Relaxed surfaces of Ti2P3 (P63/mmc)

Miller indices refer to the conventional cell with roughly a = 3.5 Å, c = 16.2 Å. A slab's termination, or an adsorbate's site, needn't be the most stable one. Unless it was free, the lattice is the bulk crystal's, which may come from another functional.

A (0001) slab (6 P and 4 Ti atoms), relaxed in RPBE:
10
Lattice="3.5125 0 0 -1.7562 3.0419 0 0 0 28.7856" pbc="T T F"
P 0 0 7.398
Ti 0 2.028 8.696
P 1.756 1.014 10.341
Ti 0 2.028 11.864
P 0 0 13.319
P 0 0 15.467
Ti 1.756 1.014 16.921
P 0 2.028 18.444
Ti 1.756 1.014 20.089
P 0 0 21.388

A (0001) slab with CO added as an adsorbate (1 C, 1 O, 18 P and 12 Ti atoms), relaxed in RPBE with the first 15 atoms held:
32
Lattice="0 6.0838 0 -5.2687 3.0419 0 0 0 28.7856" pbc="T T F"
P 0 0 6.148
P -1.756 3.042 6.148
P -3.512 6.084 6.148
Ti -3.512 2.028 7.446
Ti 0 2.028 7.446
Ti -1.756 5.07 7.446
P -1.756 1.014 9.091
P -3.512 4.056 9.091
P 0 4.056 9.091
Ti -3.512 2.028 10.614
Ti 0 2.028 10.614
Ti -1.756 5.07 10.614
P 0 0 12.069
P -1.756 3.042 12.069
P -3.512 6.084 12.069
P 0 0.012 14.222
P -1.756 3.054 14.224
P -3.513 6.096 14.224
Ti -1.774 1.037 15.662
Ti 0 4.047 15.662
Ti -3.494 4.079 15.662
P 0 1.982 17.203
P -3.562 2.069 17.202
P -1.707 5.111 17.202
Ti -1.854 1.082 18.775
Ti 0 3.956 18.776
Ti -3.414 4.123 18.775
P -1.756 3.053 20.148
P -3.513 6.095 20.148
P 0 0.014 20.157
C 0 6.072 21.845
O 0 6.049 23.008

A (0001) slab with CO added as an adsorbate (1 C, 1 O, 18 P and 12 Ti atoms), relaxed in RPBE with the first 15 atoms held:
32
Lattice="0 6.0838 0 -5.2687 3.0419 0 0 0 28.7856" pbc="T T F"
P 0 0 6.148
P -1.756 3.042 6.148
P -3.512 6.084 6.148
Ti -3.512 2.028 7.446
Ti 0 2.028 7.446
Ti -1.756 5.07 7.446
P -1.756 1.014 9.091
P -3.512 4.056 9.091
P 0 4.056 9.091
Ti -3.512 2.028 10.614
Ti 0 2.028 10.614
Ti -1.756 5.07 10.614
P 0 0 12.069
P -1.756 3.042 12.069
P -3.512 6.084 12.069
P -5.268 3.042 14.22
P -1.757 3.042 14.22
P -3.512 6.083 14.22
Ti -1.756 1.014 15.671
Ti -3.512 4.056 15.669
Ti 0 4.056 15.671
P -3.512 2.042 17.188
P -5.256 5.063 17.188
P -1.769 5.063 17.188
Ti -1.756 1.014 18.773
Ti 0 4.056 18.773
Ti -3.512 4.056 18.894
P -1.663 2.988 20.165
P -0.093 6.03 20.165
P -3.512 6.191 20.165
C -3.512 4.056 21.025
O -3.512 4.056 22.211
